Relaxed point defects in KNa3Ga4Te6 (C2/m)

Each is one defect in a periodic cell, named by the atoms that it adds and removes. Nearby atoms may have rearranged, and its site needn't be the most stable one. Unless it was free, the lattice is the bulk crystal's, which may come from another functional.

Te in place of one K atom (Ga16K3Na12Te25, charge +3), loosely relaxed in r2SCAN+rVV10:
56
Lattice="-6.2702 6.5093 8.7467 -6.2702 -6.5093 8.7467 8.7588 6.5093 8.7409" pbc="T T T"
Na -1.21 2.056 4.344
Te -3.839 -2.28 6.367
Te 0.231 -0.004 6.427
Te -3.832 2.264 6.351
Te -0.09 4.215 6.36
Ga 1.277 2.202 7.52
Ga -2.472 4.219 7.51
Ga 4.942 4.313 7.558
K -2.422 -0.008 8.75
Ga -6.362 -2.106 9.936
Ga -6.354 2.091 9.94
Ga -2.461 4.31 9.919
Ga 1.219 2.205 9.952
Ga 4.956 4.227 9.964
Te -5.058 -4.365 10.727
Te 6.291 6.502 10.73
Te -5.057 4.345 10.751
Te -5.113 -0.011 11.043
Te -1.437 6.497 10.99
Te -1.18 -2.363 11.135
Te -1.183 2.341 11.143
Te 2.585 4.201 11.138
Na -3.767 -2.037 13.1
Na -7.474 -0.009 13.123
Na -3.765 1.992 13.108
Na 3.72 2.043 13.135
Na -7.515 4.454 13.081
Na -0.014 4.474 13.119
Na -3.756 6.501 13.054
Na 3.698 6.499 13.083
Na -0.021 8.489 13.081
Na -0.026 -0.018 13.155
Te -6.373 2.299 15.073
Te -2.6 4.144 15.065
Te -2.589 8.846 15.076
Te -2.35 -0.019 15.22
Te 1.338 6.507 15.164
Te -10.073 -0.012 15.491
Te 1.266 2.145 15.465
Te 1.277 10.861 15.49
Ga -1.33 2.167 16.293
Ga -8.741 2.267 16.252
Ga -4.998 4.29 16.26
Ga 2.566 4.398 16.276
Ga 2.584 8.597 16.28
K -5.023 0.008 17.485
K -1.357 6.483 17.458
Te 2.483 12.999 17.479
Ga -8.726 2.174 18.658
Ga -1.31 2.269 18.702
Ga -5.047 4.293 18.693
Te -4.007 6.502 19.785
Te 0.05 8.768 19.843
Te -3.681 2.294 19.874
Te 0.052 4.222 19.862
Na -2.559 4.451 21.881

Te in place of one K atom (Ga16K3Na12Te25, charge -1), relaxed in r2SCAN+rVV10:
56
Lattice="-6.2702 6.5093 8.7467 -6.2702 -6.5093 8.7467 8.7588 6.5093 8.7409" pbc="T T T"
Na -1.193 2.126 4.381
Te 3.637 2.381 6.336
Te -3.824 -2.33 6.427
Te -3.804 2.314 6.389
Te 0.193 0.02 6.46
Te -0.124 4.23 6.488
Ga 1.258 2.216 7.536
Ga 4.983 4.35 7.534
Ga -2.603 4.396 7.534
K -2.471 -0.073 8.763
Ga -6.476 3.348 9.71
Ga -6.196 -2.275 9.999
Ga 1.241 2.221 9.951
Ga -2.604 4.351 9.978
Ga 5.01 4.427 9.985
Te -5.033 -4.518 10.867
Te -5.177 -0.073 10.886
Te -1.185 2.309 10.996
Te 2.551 4.254 11.035
Te -1.342 6.469 10.987
Te 5.915 6.552 11.293
Te -4.727 4.043 11.515
Na -3.971 -2.181 12.884
Na -7.401 0.054 12.964
Na -0.031 0.036 13.077
Na -3.733 1.723 13.118
Na 3.733 2.163 13.072
Na -0.033 4.358 13.121
Na -3.734 6.565 13.104
Na -0.016 8.308 13.085
Na -7.535 4.52 13.158
Na 3.622 6.502 13.249
Te -9.729 0.052 14.995
Te 1.163 2.285 15.1
Te -6.334 2.366 15.117
Te 1.137 10.67 15.058
Te -2.34 0.002 15.188
Te -2.54 4.177 15.224
Te 1.408 6.453 15.36
Ga -1.193 2.137 16.319
Ga -8.733 2.162 16.263
Ga 2.534 4.179 16.326
Ga -4.978 4.333 16.268
Ga 2.658 8.545 16.429
Te 2.054 12.159 17.182
K -4.988 0.087 17.45
K -1.283 6.591 17.524
Ga -8.814 2.11 18.696
Ga -5.072 4.327 18.699
Ga -1.248 2.171 18.75
Te 0.153 8.957 19.747
Te -3.693 2.363 19.843
Te 0.1 4.196 19.798
Te -3.956 6.53 19.782
Te -7.446 4.095 19.913
Na -2.423 4.465 21.805

Te in place of one K atom (Ga16K3Na12Te25, charge -3), relaxed in r2SCAN+rVV10:
56
Lattice="-6.2702 6.5093 8.7467 -6.2702 -6.5093 8.7467 8.7588 6.5093 8.7409" pbc="T T T"
Na -1.264 2.087 4.405
Te -3.867 -2.275 6.411
Te -3.892 2.252 6.392
Te 0.207 -0.013 6.453
Te -0.112 4.113 6.593
Ga -2.622 4.345 7.505
Ga 1.302 2.129 7.645
Ga 5.102 4.294 7.579
K -2.405 0.003 8.707
K 1.092 6.501 8.854
Ga -3.654 5.02 9.601
Ga -6.325 -2.256 9.976
Ga -6.355 2.249 9.962
Ga 5.037 4.332 10.005
Ga 1.231 2.078 10.07
Te -5.16 0.012 10.777
Te -1.752 6.497 10.886
Te -1.115 -2.306 10.951
Te -1.161 2.292 10.968
Te 2.592 4.177 11.07
Te 6.063 6.499 11.151
Te -4.897 3.779 11.532
Te -4.835 -3.712 11.59
Na -0.024 0.001 12.835
Na -0.216 4.497 12.905
Na -4.01 6.521 12.944
Na -0.208 8.532 12.933
Na -7.545 4.399 13.146
Na 3.669 6.491 13.117
Na -3.189 -1.836 13.164
Na -6.903 -0.071 13.179
Na -3.295 1.903 13.184
Na 3.748 2.034 13.209
Te -9.413 -0.003 14.674
Te 1.057 2.434 14.881
Te 1.059 10.603 14.935
Te -2.548 4.208 15.209
Te -2.586 8.829 15.208
Te -6.329 2.373 15.284
Te 1.403 6.487 15.274
Te -2.364 0.014 15.41
Ga -8.832 2.141 16.232
Ga -1.136 2.221 16.319
Ga 2.479 4.187 16.269
Ga 2.455 8.778 16.26
Ga -4.938 4.356 16.365
K -1.221 6.511 17.474
Te -11.849 0.12 17.629
Ga -9.805 1.604 18.397
Ga -1.201 2.168 18.747
Ga -5.001 4.407 18.789
Te -3.655 2.304 19.785
Te -3.704 6.5 19.817
Te 0.01 8.776 19.847
Te 0.038 4.227 19.866
Na -2.536 4.451 21.946

Te in place of one K atom (Ga16K3Na12Te25, charge +2, atomic moments summing to 0.6 μB), loosely relaxed in r2SCAN+rVV10:
56
Lattice="-6.2702 6.5093 8.7467 -6.2702 -6.5093 8.7467 8.7588 6.5093 8.7409" pbc="T T T"
Na -1.215 2.055 4.347
Te -3.856 -2.255 6.39
Te 0.182 0.013 6.449
Te -3.83 2.292 6.362
Te -0.122 4.206 6.408
Ga 1.285 2.199 7.537
Ga 4.976 4.32 7.546
Ga -2.511 4.236 7.578
K 1.244 6.49 8.733
K -2.46 0.013 8.772
Ga -6.384 -2.162 9.874
Ga 5.001 4.225 9.95
Ga -6.253 2.082 10.018
Ga 1.263 2.198 9.97
Ga -2.521 4.265 9.999
Te -5.087 -4.389 10.719
Te 6.328 6.493 10.705
Te -1.458 6.493 10.995
Te -1.194 -2.36 11.141
Te -5.139 -0.124 11.057
Te -1.122 2.321 11.131
Te -4.925 4.104 11.118
Te 2.634 4.208 11.125
Na -3.776 -2.034 13.148
Na -7.502 -0.036 13.14
Na -0.002 -0.005 13.133
Na -3.749 1.961 13.122
Na 3.767 2.052 13.117
Na -7.538 4.434 13.092
Na -0.032 4.535 13.088
Na -3.777 6.498 13.085
Na 3.718 6.524 13.075
Na -0.005 8.53 13.074
Te -6.414 2.278 15.091
Te 1.147 2.389 15.091
Te -2.657 4.168 15.081
Te -2.588 8.851 15.075
Te -2.322 -0.001 15.219
Te 1.357 6.614 15.159
Te -10.111 -0.005 15.501
Te 1.306 10.881 15.493
Ga -1.257 2.226 16.216
Ga -5.042 4.289 16.244
Ga 2.474 4.409 16.197
Ga -8.782 2.26 16.266
Ga 2.6 8.653 16.34
K -1.323 6.477 17.445
Te 2.491 13.01 17.479
Ga -1.273 2.254 18.636
Ga -8.755 2.17 18.67
Ga -5.068 4.285 18.677
Te -3.666 2.271 19.797
Te -3.966 6.473 19.765
Te 0.077 8.743 19.825
Te 0.046 4.2 19.852
Na -2.569 4.426 21.854

Te in place of one K atom (Ga16K3Na12Te25, charge -2, atomic moments summing to 0.6 μB), relaxed in r2SCAN+rVV10:
56
Lattice="-6.2702 6.5093 8.7467 -6.2702 -6.5093 8.7467 8.7588 6.5093 8.7409" pbc="T T T"
Na -1.197 2.098 4.35
Te -3.81 -2.352 6.4
Te -3.782 2.268 6.36
Te 3.605 2.379 6.397
Te 0.032 -0.076 6.524
Te -0.116 4.176 6.479
Ga 1.282 2.103 7.459
Ga -2.558 4.308 7.526
Ga 5.771 4.843 7.701
Te 8.012 5.977 8.723
K -2.66 -0.017 8.811
Ga -6.505 3.492 9.603
Ga 1.195 2.109 9.881
Ga 4.944 4.29 9.934
Ga -2.581 4.295 9.965
Ga -6.144 -2.225 10.068
Te -1.316 6.452 10.887
Te -4.971 -4.428 10.987
Te -1.214 -2.365 11.042
Te -1.178 2.278 11.048
Te 2.539 4.131 11.017
Te -5.216 -0.048 11.09
Te 5.933 6.52 11.237
Te -4.735 4.078 11.45
Na -3.868 -2.166 13.001
Na -7.51 -0.008 13.095
Na 0.09 0.028 13.119
Na 3.786 2.078 13.063
Na -0.069 4.445 13.092
Na -0.377 8.272 13.094
Na -3.697 1.789 13.168
Na -7.501 4.432 13.168
Na 3.566 6.446 13.187
Na -3.765 6.63 13.216
Te 1.074 10.365 14.568
Te 1.183 2.447 15.075
Te -9.9 -0.026 15.156
Te -2.171 0.007 15.228
Te -6.334 2.256 15.17
Te -2.59 4.201 15.183
Te 1.456 6.513 15.39
Ga 2.559 8.821 16.215
Ga -8.77 2.117 16.259
Ga -1.16 2.211 16.284
Ga -5.013 4.293 16.281
Ga 2.573 4.286 16.383
K -4.876 -0.042 17.419
K -1.288 6.628 17.47
Ga -8.826 2.122 18.679
Ga -1.238 2.197 18.715
Ga -5.057 4.261 18.709
Te 0.209 8.925 19.728
Te -3.668 2.276 19.807
Te 0.104 4.214 19.788
Te -3.922 6.466 19.759
Na -2.427 4.405 21.813

Te in place of one Na atom (Ga16K4Na11Te25, charge +1), relaxed in r2SCAN+rVV10:
56
Lattice="-6.2702 6.5093 8.7467 -6.2702 -6.5093 8.7467 8.7588 6.5093 8.7409" pbc="T T T"
Te -1.257 1.979 4.359
Te -0.295 3.955 6.196
Te -3.815 -2.303 6.376
Te 0.123 -0.061 6.517
Te -4.085 2.328 6.51
Ga 1.276 2.123 7.518
Ga -2.682 4.296 7.53
Ga 4.978 4.371 7.54
K -2.586 0.006 8.749
K 1.211 6.516 8.771
Ga -6.113 -2.212 9.939
Ga 1.181 2.231 9.943
Ga -6.373 2.194 10.044
Ga 4.91 4.221 9.963
Ga -2.559 4.348 9.956
Te -4.708 -4.185 10.952
Te -1.098 -2.301 11.041
Te -1.217 2.32 11.043
Te 6.126 6.442 10.958
Te -1.432 6.508 11.026
Te -5.197 0.019 11.077
Te -4.966 4.201 11.112
Te 2.524 4.219 11.09
Na -3.698 -2.047 13.048
Na -0.013 0.024 13.104
Na -7.528 0.055 13.111
Na -3.713 2.095 13.086
Na 3.701 2.092 13.126
Na -7.534 4.373 13.114
Na -0.017 4.443 13.111
Na -3.833 6.552 13.085
Na 3.807 6.555 13.126
Na -0.002 8.576 13.112
Te -9.865 0.018 15.145
Te -6.263 2.246 15.07
Te -2.543 4.22 15.14
Te -2.626 8.869 15.13
Te -2.392 0.041 15.239
Te 1.187 2.316 15.151
Te 1.406 6.506 15.193
Te 1.08 10.726 15.188
Ga -8.682 2.189 16.18
Ga -4.938 4.218 16.246
Ga -1.207 2.214 16.263
Ga 2.529 4.337 16.254
Ga 2.351 8.726 16.385
K -1.245 6.523 17.439
K -12.472 0.007 17.474
Ga -8.645 2.219 18.581
Ga -1.288 2.114 18.688
Ga -5.003 4.373 18.671
Te -3.912 6.56 19.714
Te -3.664 2.351 19.805
Te -0.035 8.754 19.883
Te 0.261 3.958 20.017
Na -2.605 4.458 21.894

Te in place of one Na atom (Ga16K4Na11Te25, charge +3), loosely relaxed in r2SCAN+rVV10:
56
Lattice="-6.2702 6.5093 8.7467 -6.2702 -6.5093 8.7467 8.7588 6.5093 8.7409" pbc="T T T"
Te -1.278 2.037 4.387
Te -0.152 4.119 6.186
Te -3.874 -2.289 6.439
Te 0.137 0.007 6.448
Te -3.738 2.288 6.402
Ga 1.31 2.183 7.508
Ga -2.522 4.395 7.526
Ga 5.03 4.406 7.505
K -2.475 -0.059 8.793
K 1.314 6.488 8.839
Ga -6.125 2.211 9.917
Ga 1.193 2.225 9.933
Ga 4.98 4.254 9.935
Ga -6.258 -2.133 9.955
Ga -2.491 4.332 9.952
Te -5.144 0.013 11.036
Te -1.188 2.321 11.048
Te -4.905 4.239 11.043
Te -5.041 -4.204 11.111
Te -1.175 -2.347 11.122
Te 2.612 4.161 11.093
Te -1.405 6.494 11.052
Te 6.124 6.525 11.062
Na -3.664 -2.003 13.064
Na -0.026 0.028 13.104
Na -7.519 0.206 13.098
Na -3.784 2.092 13.104
Na 3.754 2.084 13.104
Na -7.522 4.26 13.122
Na -0.02 4.401 13.119
Na 3.659 6.469 13.063
Na -0.009 8.56 13.126
Na -3.687 6.491 13.184
Te -2.631 4.162 15.137
Te -2.588 8.896 15.137
Te 1.153 10.708 15.127
Te -9.901 0.01 15.158
Te -2.363 0.049 15.224
Te 1.156 2.318 15.153
Te 1.367 6.494 15.191
Te -6.424 2.229 15.324
Ga 2.444 8.67 16.189
Ga -8.909 2.192 16.316
Ga -1.221 2.213 16.285
Ga -4.998 4.229 16.292
Ga 2.469 4.316 16.267
K -1.354 6.476 17.397
Ga -1.329 2.169 18.712
Ga -5.066 4.393 18.722
Ga -8.763 2.146 18.771
Te 0.14 8.75 19.61
Te -3.955 6.562 19.74
Te -3.699 2.38 19.842
Te 0.124 4.107 20.037
Na -2.64 4.512 21.897
K -3.791 6.495 26.189

Te in place of one Na atom (Ga16K4Na11Te25, charge -1), loosely relaxed in r2SCAN+rVV10:
56
Lattice="-6.2702 6.5093 8.7467 -6.2702 -6.5093 8.7467 8.7588 6.5093 8.7409" pbc="T T T"
Na -1.258 2.115 4.379
Te -3.839 -2.302 6.483
Te 0.117 -0.004 6.509
Te -3.841 2.297 6.469
Te 0.04 4.085 6.467
Ga 4.939 4.373 7.427
Ga -2.374 4.273 7.532
Ga 1.264 2.105 7.64
K -2.537 -0.003 8.836
Ga 4.985 4.403 9.84
Ga -2.487 4.305 9.949
Ga -6.41 -2.233 9.954
Ga -6.408 2.236 9.952
Ga 1.311 2.135 10.054
Te -4.942 -4.213 11.004
Te -4.94 4.21 11.019
Te -1.429 6.507 11.039
Te 6.132 6.504 10.977
Te -1.158 -2.326 11.133
Te -5.346 0 11.061
Te -1.161 2.315 11.125
Te 2.589 4.238 11.073
Na -3.807 -2.149 13.079
Te -7.528 -0.001 13.117
Na -0.012 -0.001 13.113
Na -3.799 2.136 13.084
Na 3.796 2.129 13.132
Na -7.532 4.383 13.121
Na -0.016 4.466 13.123
Na -3.806 6.51 13.131
Na 3.784 6.505 13.102
Na -0.009 8.552 13.125
Te -2.426 -0.006 14.984
Te 1.138 2.316 15.091
Te 1.14 10.706 15.103
Te -9.709 -0.006 15.172
Te -6.231 2.418 15.208
Te -2.601 4.24 15.175
Te 1.407 6.506 15.196
Te -2.609 8.776 15.159
Ga -1.327 2.124 16.178
Ga -8.642 2.224 16.277
Ga 2.463 4.298 16.277
Ga 2.464 8.714 16.275
Ga -5.004 4.393 16.384
K -4.986 -0.01 17.445
K -1.309 6.508 17.531
Ga -1.282 2.105 18.592
Ga -8.756 2.202 18.695
Ga -4.962 4.372 18.797
Te -3.688 2.258 19.798
Te -0.059 4.084 19.767
Te -0.062 8.929 19.754
Te -3.87 6.507 19.989
Na -2.486 4.357 21.874
K -3.759 6.509 26.141

Te in place of one Na atom (Ga16K4Na11Te25, charge -3), loosely relaxed in r2SCAN+rVV10:
56
Lattice="-6.2702 6.5093 8.7467 -6.2702 -6.5093 8.7467 8.7588 6.5093 8.7409" pbc="T T T"
Te -1.325 2.486 4.347
Te 3.533 2.389 6.162
Te -3.769 -2.355 6.33
Te 0.064 0.084 6.38
Te -3.871 2.262 6.591
Te 0.072 4.514 7.126
Ga 1.226 2.182 7.53
Ga 4.963 4.253 7.48
Ga -2.51 4.303 7.619
K -6.213 6.424 8.717
K -2.508 -0.117 8.771
Ga -6.258 -2.223 9.869
Ga 4.973 4.378 9.916
Ga 1.284 2.116 9.965
Ga -2.585 4.314 10.027
Ga -6.481 2.132 10.064
Te -4.979 -4.244 11.02
Te 2.534 4.214 11.042
Te 6.142 6.511 10.996
Te -5.223 -0.035 11.058
Te -1.187 2.256 11.053
Te -5.004 4.134 11.146
Te -1.465 6.504 11.072
Na -7.511 -0.826 13.107
Na -0.025 -0.092 13.125
Na -3.716 2.063 13.111
Na 3.669 2.073 13.146
Na -0.023 4.396 13.111
Na -7.521 4.492 13.093
Na -3.869 6.462 13.089
Na 0.012 8.523 13.104
Na -4.253 -2.128 13.206
Na 3.895 6.532 13.162
Te -6.234 2.369 15.049
Te -9.81 -0.037 15.149
Te -2.417 -0.047 15.121
Te 1.159 2.263 15.17
Te -2.56 4.226 15.17
Te 1.432 6.495 15.163
Te 1.13 10.655 15.158
Ga -8.597 2.141 16.201
Ga -1.318 2.126 16.243
Ga 2.581 4.309 16.198
Ga -5.025 4.465 16.288
Ga 2.49 8.687 16.391
K -1.459 6.927 17.295
K -4.872 0.419 17.689
Ga -8.864 2.19 18.624
Ga -1.261 2.162 18.668
Ga -4.974 4.283 18.733
Te -0.086 4.499 19.041
Te -7.415 4.128 19.836
Te -3.899 6.479 19.89
Te -3.546 2.393 20.049
Te -0.083 8.834 19.956
Na -1.872 4.279 21.741

Te in place of one Na atom (Ga16K4Na11Te25, charge -2, atomic moments summing to 0.6 μB), loosely relaxed in r2SCAN+rVV10:
56
Lattice="-6.2702 6.5093 8.7467 -6.2702 -6.5093 8.7467 8.7588 6.5093 8.7409" pbc="T T T"
Te -1.336 3.082 4.291
Te 3.535 2.396 6.216
Te -3.739 -2.366 6.296
Te 0.124 0.008 6.493
Te -3.951 2.242 6.667
Te 0.021 4.419 7.238
Ga 4.951 4.276 7.493
Ga 1.271 2.134 7.626
Ga -2.578 4.286 7.664
K -2.52 -0.128 8.793
Ga -6.168 -2.233 9.806
Ga 4.945 4.345 9.933
Ga 1.302 2.115 10.044
Ga -6.457 2.109 10.08
Ga -2.611 4.313 10.067
Te -4.836 -4.279 10.845
Te -5.203 -0.05 11.049
Te 6.109 6.499 10.958
Te -1.182 2.257 11.074
Te 2.548 4.222 11.099
Te -1.433 6.492 11.084
Te -5.036 4.124 11.176
Na -0.007 -0.084 13.119
Na -3.697 2.036 13.081
Na -0.025 4.397 13.124
Na -7.529 4.534 13.087
Na -3.906 6.536 13.057
Na 0.01 8.517 13.102
Na -7.483 -0.374 13.191
Na 3.686 2.038 13.153
Na 3.905 6.594 13.173
Na -4.583 -2.305 13.263
Te -6.24 2.341 15.023
Te -2.428 -0.086 15.071
Te 1.153 2.256 15.146
Te -2.571 4.231 15.146
Te 1.415 6.482 15.147
Te -9.845 -0.036 15.2
Te 1.098 10.632 15.165
Ga 2.604 4.305 16.143
Ga -8.608 2.134 16.17
Ga -1.341 2.089 16.164
Ga -4.985 4.367 16.282
Ga 2.403 8.658 16.411
K -1.428 6.87 17.305
K 2.498 12.898 17.437
K -4.841 0.385 17.674
Ga -1.303 2.116 18.576
Ga -8.705 2.162 18.585
Ga -4.986 4.311 18.726
Te -0.016 4.378 18.985
Te -7.388 4.13 19.828
Te -3.872 6.452 19.888
Te -0.073 8.817 19.942
Te -3.551 2.432 19.995
Na -1.786 4.256 21.742

Te in place of one Ga atom (Ga15K4Na12Te25, charge +1), relaxed in r2SCAN+rVV10:
56
Lattice="-6.2702 6.5093 8.7467 -6.2702 -6.5093 8.7467 8.7588 6.5093 8.7409" pbc="T T T"
Te 1.209 1.376 2.031
Na -1.211 1.986 4.39
Te -0.084 4.199 6.348
Te -3.857 2.339 6.365
Te 3.592 2.378 6.368
Te 0.19 -0.005 6.475
Te -3.788 -2.311 6.586
Ga 1.227 2.211 7.547
Ga -2.484 4.324 7.488
Ga 4.989 4.353 7.471
K -2.447 0.09 8.765
Ga -6.308 2.542 9.913
Ga -2.489 4.311 9.927
Ga 4.956 4.357 9.912
Ga 1.181 2.234 9.975
Te -5.935 -2.329 10.315
Te -5.089 0.565 10.995
Te -1.215 6.388 10.981
Te 6.091 6.488 11.034
Te -1.353 -2.432 11.066
Te -1.201 2.327 11.136
Te 2.573 4.228 11.08
Te -4.892 4.469 11.095
Na -3.837 -2.045 13.034
Na -0.123 -0.069 13
Na -7.443 0.114 13.049
Na -0.118 8.396 13.011
Na 3.747 2.143 13.144
Na -3.77 2.286 13.201
Na -0.002 4.411 13.21
Na -7.498 4.469 13.16
Na -3.587 6.493 13.235
Na 3.718 6.481 13.174
Te 0.978 10.519 14.833
Te -9.838 -0.02 15.11
Te -2.336 0.041 15.106
Te -6.371 2.338 15.167
Te 1.197 2.352 15.27
Te -2.591 4.266 15.308
Te 1.425 6.506 15.441
Ga 2.509 8.839 16.241
Ga -8.752 2.089 16.325
Ga -1.273 2.186 16.256
Ga -5.057 4.319 16.341
Ga 2.566 4.324 16.321
K 2.243 12.605 17.118
K -4.903 0.057 17.441
K -1.34 6.637 17.565
Ga -8.821 1.928 18.734
Ga -1.283 2.088 18.66
Ga -5.129 4.309 18.762
Te 0.099 4.151 19.779
Te -4.026 6.529 19.801
Te 0.072 8.934 19.808
Te -3.601 2.408 19.909
Na -2.603 4.547 21.947

Te in place of one Ga atom (Ga15K4Na12Te25, charge -1), relaxed in r2SCAN+rVV10:
56
Lattice="-6.2702 6.5093 8.7467 -6.2702 -6.5093 8.7467 8.7588 6.5093 8.7409" pbc="T T T"
Te 1.329 1.405 2.022
Na -1.097 2.301 3.981
Te -3.843 -2.455 6.341
Te -0.118 4.15 6.335
Te -3.86 2.278 6.449
Te 3.578 2.408 6.356
Te 0.131 0.009 6.462
Ga 1.206 2.184 7.531
Ga -2.52 4.315 7.49
Ga 4.985 4.373 7.51
K -2.565 -0.195 8.738
Ga -2.513 4.328 9.934
Ga 1.153 2.198 9.952
Ga -6.324 2.559 9.984
Ga 4.939 4.38 9.953
Te -5.272 -2.241 10.299
Te -1.253 2.251 11.045
Te -1.149 6.343 10.969
Te 6.06 6.554 10.99
Te -4.982 0.678 11.05
Te 2.526 4.201 11.067
Te -4.913 4.512 11.112
Te -1.319 -2.477 11.161
Na -7.453 -0.111 12.816
Na -0.078 -0.038 13.022
Na -3.793 -1.843 13.12
Na 3.63 2.004 13.095
Na -7.536 4.563 13.138
Na -0.125 8.352 13.128
Na -3.732 2.367 13.237
Na -0.007 4.336 13.219
Na -3.591 6.512 13.235
Na 3.753 6.492 13.17
Te 0.995 10.541 14.904
Te -9.783 -0.037 15.051
Te -2.26 0.103 15.15
Te -6.356 2.353 15.092
Te -2.604 4.318 15.348
Te 1.17 2.434 15.441
Te 1.515 6.482 15.493
Ga -8.734 2.095 16.273
Ga -5.096 4.335 16.336
Ga 2.51 8.83 16.317
Ga -1.299 2.259 16.461
Ga 2.701 4.332 16.514
K 2.335 12.667 17.115
K -4.961 -0.046 17.306
K -1.288 6.681 17.57
Ga -8.763 1.928 18.707
Ga -5.178 4.247 18.767
Ga -1.444 2.275 18.871
Te -3.93 2.151 19.819
Te -4.035 6.496 19.763
Te -0.292 4.311 19.861
Te 0.05 8.967 19.863
Na -2.598 4.304 21.796

Te in place of one Ga atom (Ga15K4Na12Te25, charge -3), relaxed in r2SCAN+rVV10:
56
Lattice="-6.2702 6.5093 8.7467 -6.2702 -6.5093 8.7467 8.7588 6.5093 8.7409" pbc="T T T"
Na -1.296 2.034 4.36
Te -3.777 -2.501 6.005
Te -0.147 4.126 6.413
Te 0.101 -0.002 6.498
Te -3.869 2.091 6.531
Te 3.655 2.377 6.452
Ga -2.567 4.192 7.529
Ga 5.028 4.449 7.501
Ga 1.251 2.173 7.55
K 1.274 6.324 8.648
K -2.598 -0.217 8.83
Te -5.85 -1.354 9.301
Ga -2.546 4.338 9.944
Ga 4.962 4.329 9.923
Ga 1.174 2.167 9.975
Ga -6.106 2.237 10.212
Te -5.012 4.56 10.902
Te -1.314 6.488 10.903
Te 6.111 6.536 10.928
Te -1.262 2.242 11.033
Te -1.269 -2.371 11.121
Te 2.577 4.117 11.133
Te -5.021 -4.424 11.185
Te -4.859 0.57 11.816
Na -3.996 -2.142 12.972
Na -7.537 -0.072 12.982
Na 3.828 1.817 12.966
Na -0.123 4.425 13.002
Na 3.858 6.6 12.985
Na -7.416 4.467 13.067
Na -3.707 6.645 13.132
Na 0.04 -0.269 13.247
Na -3.657 2.761 13.224
Na -0.056 8.709 13.152
Te 1.382 6.575 14.74
Te 1.035 2.288 14.944
Te -9.81 -0.062 15.173
Te -2.402 0.133 15.196
Te -6.372 2.321 15.239
Te 1.144 10.653 15.317
Te -2.562 4.43 15.411
Ga 2.504 4.34 15.677
Ga -8.822 2.196 16.324
Ga -5.084 4.353 16.34
Ga -1.258 2.247 16.364
Ga 2.849 7.585 16.814
K 2.442 0.205 17.306
K -0.773 6.427 17.625
Ga -5.126 4.294 18.744
Ga -9.004 2.117 18.775
Ga -1.309 2.327 18.814
Te -3.866 2.147 19.649
Te -3.952 6.475 19.74
Te 0.117 8.901 19.83
Te -0.308 4.173 20.276
Na -2.797 4.153 22.003

Te in place of one Ga atom (Ga15K4Na12Te25, charge -2, atomic moments summing to 0.6 μB), relaxed in r2SCAN+rVV10:
56
Lattice="-6.2702 6.5093 8.7467 -6.2702 -6.5093 8.7467 8.7588 6.5093 8.7409" pbc="T T T"
Te 1.384 1.402 2.105
Na -0.986 2.377 3.919
Te -3.941 -2.443 6.431
Te -3.89 2.312 6.4
Te -0.131 4.139 6.372
Te 0.116 -0.009 6.456
Ga 1.198 2.157 7.534
Ga -2.549 4.311 7.498
Ga 4.992 4.368 7.497
K -2.611 -0.199 8.747
Ga -6.331 2.517 9.898
Ga -2.556 4.34 9.937
Ga 4.96 4.367 9.939
Ga 1.152 2.188 9.956
Te -5.093 -2.205 10.635
Te -1.271 2.251 11.017
Te 2.538 4.188 11.047
Te -1.17 6.344 10.978
Te 6.065 6.535 11.007
Te -4.969 0.726 11.089
Te -4.977 4.506 11.059
Te -1.268 -2.464 11.166
Na -7.415 -0.176 12.808
Na -0.052 0.109 13.122
Na 3.651 2.036 13.113
Na -0.068 8.386 13.143
Na -3.749 2.411 13.24
Na -0.008 4.391 13.168
Na -7.656 4.5 13.225
Na 3.765 6.446 13.185
Na -3.588 6.468 13.245
Na -3.71 -1.956 13.268
Te 1.012 10.657 14.897
Te -9.768 -0.029 15.037
Te -6.356 2.338 15.126
Te -2.396 0.04 15.163
Te 1.076 2.359 15.212
Te -2.661 8.844 15.162
Te 1.444 6.536 15.312
Te -2.6 4.298 15.35
Ga 2.439 8.811 16.22
Ga -8.769 2.143 16.266
Ga -5.089 4.331 16.337
Ga -1.282 2.18 16.361
Ga 2.482 4.307 16.754
K -5.011 -0.054 17.356
K -1.25 6.667 17.543
Ga -8.751 1.967 18.704
Ga -1.409 2.23 18.778
Ga -5.155 4.249 18.767
Te -0.175 4.263 19.687
Te -3.865 2.175 19.803
Te -4.025 6.495 19.771
Te 0.057 8.945 19.846
Na -2.479 4.333 21.694
K -3.938 6.308 25.866
